Relaxed structures: P-4m2 InGaP2(100) [zincblende (110)] on Pnma MoO3(100)

2 cells of InGaP2(100) on 3 of MoO3(100), with [010] along [001]; the film is strained by −2.1% and −3.1% in the plane and +2.0% along its normal. The learned potential PET-MAD placed the film on the substrate, for up to three pairs of terminations. DFT then relaxed up to 6 Å on each side of the interface, with the rest of the substrate held and the rest of the film rigid, and the same atoms of each slab alone.

The strained slab of P-4m2 InGaP2(100) [zincblende (110)] alone (12 Ga, 12 In and 24 P atoms), relaxed in r2SCAN+rVV10:
48
Lattice="0 3.9015 0 -11.0606 0 0 0 0 35.84" pbc="T T F"
P -9.42 1.907 6.495
P -3.89 1.907 6.495
In -8.029 3.858 7.051
In -2.498 3.858 7.051
Ga -10.399 1.907 8.658
Ga -4.869 1.907 8.658
P -6.184 3.858 8.71
P -0.654 3.858 8.71
P -9.208 1.908 10.739
P -3.677 1.908 10.739
In -7.652 3.858 10.766
In -2.121 3.858 10.766
Ga -10.414 1.906 12.782
Ga -4.883 1.906 12.782
P -6.176 3.855 12.784
P -0.645 3.855 12.784
P -9.185 1.917 14.815
P -3.655 1.917 14.815
In -7.64 3.866 14.817
In -2.11 3.866 14.817
Ga -10.414 1.906 16.847
Ga -4.883 1.906 16.847
P -6.176 3.855 16.849
P -0.645 3.855 16.849
P -9.185 1.917 18.88
P -3.655 1.917 18.88
In -7.64 3.866 18.882
In -2.11 3.866 18.882
Ga -10.414 1.906 20.912
Ga -4.883 1.906 20.912
P -6.176 3.855 20.914
P -0.645 3.855 20.914
P -9.185 1.917 22.945
P -3.655 1.917 22.945
In -7.64 3.866 22.947
In -2.11 3.866 22.947
Ga -10.434 1.915 24.936
Ga -4.904 1.915 24.936
P -6.207 3.866 25.012
P -0.676 3.866 25.012
P -9.173 1.915 26.94
P -3.643 1.915 26.94
In -7.622 3.866 27.14
In -2.092 3.866 27.14
Ga -10.776 1.915 28.619
Ga -5.246 1.915 28.619
P -6.296 3.864 29.338
P -0.766 3.864 29.338

The interface (12 Ga, 12 In, 18 Mo, 54 O and 24 P atoms), relaxed in r2SCAN+rVV10:
120
Lattice="0 3.9015 0 -11.0606 0 0 0 0 57.6" pbc="T T F"
O -10.141 0.112 6.9
O -6.455 0.112 6.9
O -2.768 0.112 6.9
Mo -10.141 0.282 8.557
Mo -6.454 0.282 8.557
Mo -2.768 0.282 8.557
O -10.143 2.015 8.773
O -6.456 2.015 8.773
O -2.769 2.015 8.773
O -8.299 3.886 9.098
O -4.612 3.886 9.098
O -0.925 3.886 9.098
O -10.143 0.001 10.935
O -6.456 0.001 10.935
O -2.77 0.001 10.935
O -8.3 1.88 11.234
O -4.614 1.88 11.234
O -0.927 1.88 11.234
Mo -8.297 3.609 11.462
Mo -4.61 3.609 11.462
Mo -0.923 3.609 11.462
O -8.296 3.767 13.127
O -4.609 3.767 13.127
O -0.922 3.767 13.127
O -10.139 1.817 13.722
O -6.452 1.817 13.722
O -2.765 1.817 13.722
Mo -10.139 1.651 15.388
Mo -6.452 1.651 15.388
Mo -2.765 1.651 15.388
O -10.139 3.819 15.61
O -6.452 3.819 15.61
O -2.765 3.819 15.61
O -8.296 1.95 15.918
O -4.609 1.95 15.918
O -0.922 1.95 15.918
O -10.139 1.951 17.739
O -6.452 1.951 17.739
O -2.765 1.951 17.739
O -8.296 0.082 18.047
O -4.609 0.082 18.047
O -0.922 0.082 18.047
Mo -8.296 2.25 18.269
Mo -4.609 2.25 18.269
Mo -0.922 2.25 18.269
O -8.296 2.085 19.935
O -4.609 2.085 19.935
O -0.922 2.085 19.935
O -10.139 0.134 20.53
O -6.452 0.134 20.53
O -2.765 0.134 20.53
Mo -10.155 0.268 22.194
Mo -6.473 0.294 22.188
Mo -2.737 0.29 22.193
O -10.165 2.024 22.424
O -2.736 2.05 22.399
O -6.476 2.058 22.389
O -8.336 0.037 22.793
O -0.903 0.018 22.838
O -4.6 0.125 22.791
O -2.762 0.039 24.512
O -6.448 0.057 24.453
O -10.171 3.841 24.765
Mo -4.625 0.227 24.925
O -8.319 1.883 24.878
O -4.614 2.111 24.935
O -0.938 1.863 24.998
Mo -8.263 3.658 25.024
Mo -0.972 3.63 25.128
O -7.864 3.74 26.715
O -4.621 0.385 26.829
O -1.344 3.656 26.865
P -9.982 1.48 28.042
P -3.9 1.071 28.115
Ga -2.511 3.103 28.314
Ga -8.77 3.425 28.456
In -5.579 1.308 30.097
P -7.132 3.268 30.178
In -11.027 1.25 30.26
P -1.523 3.179 30.413
P -4.169 1.297 32.217
P -9.585 1.266 32.304
Ga -8.287 3.221 32.27
Ga -2.872 3.244 32.325
In -5.564 1.28 34.313
In -0.034 1.28 34.313
P -7.109 3.233 34.311
P -1.578 3.233 34.311
P -9.63 1.27 36.346
P -4.099 1.27 36.346
Ga -8.338 3.222 36.344
Ga -2.807 3.222 36.344
In -5.564 1.28 38.378
In -0.034 1.28 38.378
P -7.109 3.233 38.377
P -1.578 3.233 38.377
P -9.63 1.27 40.411
P -4.099 1.27 40.411
Ga -8.338 3.222 40.409
Ga -2.807 3.222 40.409
In -5.564 1.28 42.443
In -0.034 1.28 42.443
P -7.109 3.233 42.442
P -1.578 3.233 42.442
P -9.63 1.27 44.476
P -4.099 1.27 44.476
Ga -8.338 3.222 44.474
Ga -2.807 3.222 44.474
In -5.578 1.274 46.482
In -0.048 1.274 46.482
P -7.133 3.224 46.515
P -1.602 3.224 46.515
P -9.645 1.271 48.54
P -4.115 1.271 48.54
Ga -8.338 3.223 48.586
Ga -2.808 3.223 48.586
In -5.962 1.272 50.19
In -0.432 1.272 50.19
P -7.345 3.222 50.756
P -1.815 3.222 50.756

The strained slab of P-4m2 InGaP2(100) [zincblende (110)] alone (12 Ga, 12 In and 24 P atoms), relaxed in r2SCAN+rVV10:
48
Lattice="0 3.9015 0 -11.0606 0 0 0 0 35.84" pbc="T T F"
P -9.773 1.188 6.484
P -4.242 1.187 6.484
Ga -8.734 3.138 7.227
Ga -3.204 3.137 7.227
In -5.559 1.188 8.681
In -0.029 1.188 8.681
P -7.112 3.138 8.895
P -1.582 3.138 8.895
P -9.686 1.187 10.816
P -4.156 1.188 10.816
Ga -8.377 3.138 10.9
Ga -2.848 3.138 10.9
In -5.585 1.188 12.895
In -0.055 1.188 12.895
P -7.13 3.14 12.893
P -1.6 3.14 12.893
P -9.651 1.177 14.928
P -4.121 1.177 14.928
Ga -8.359 3.129 14.926
Ga -2.828 3.129 14.926
In -5.585 1.188 16.96
In -0.055 1.188 16.96
P -7.13 3.14 16.958
P -1.6 3.14 16.958
P -9.651 1.177 18.993
P -4.121 1.177 18.993
Ga -8.359 3.129 18.991
Ga -2.828 3.129 18.991
In -5.585 1.188 21.025
In -0.055 1.188 21.025
P -7.13 3.14 21.023
P -1.6 3.14 21.023
P -9.651 1.177 23.058
P -4.121 1.177 23.058
Ga -8.359 3.129 23.056
Ga -2.828 3.129 23.056
In -5.599 1.181 25.064
In -0.069 1.181 25.064
P -7.154 3.131 25.097
P -1.624 3.131 25.097
P -9.666 1.179 27.122
P -4.136 1.179 27.122
Ga -8.36 3.13 27.168
Ga -2.829 3.13 27.168
In -5.983 1.179 28.772
In -0.453 1.179 28.772
P -7.366 3.129 29.338
P -1.836 3.129 29.338
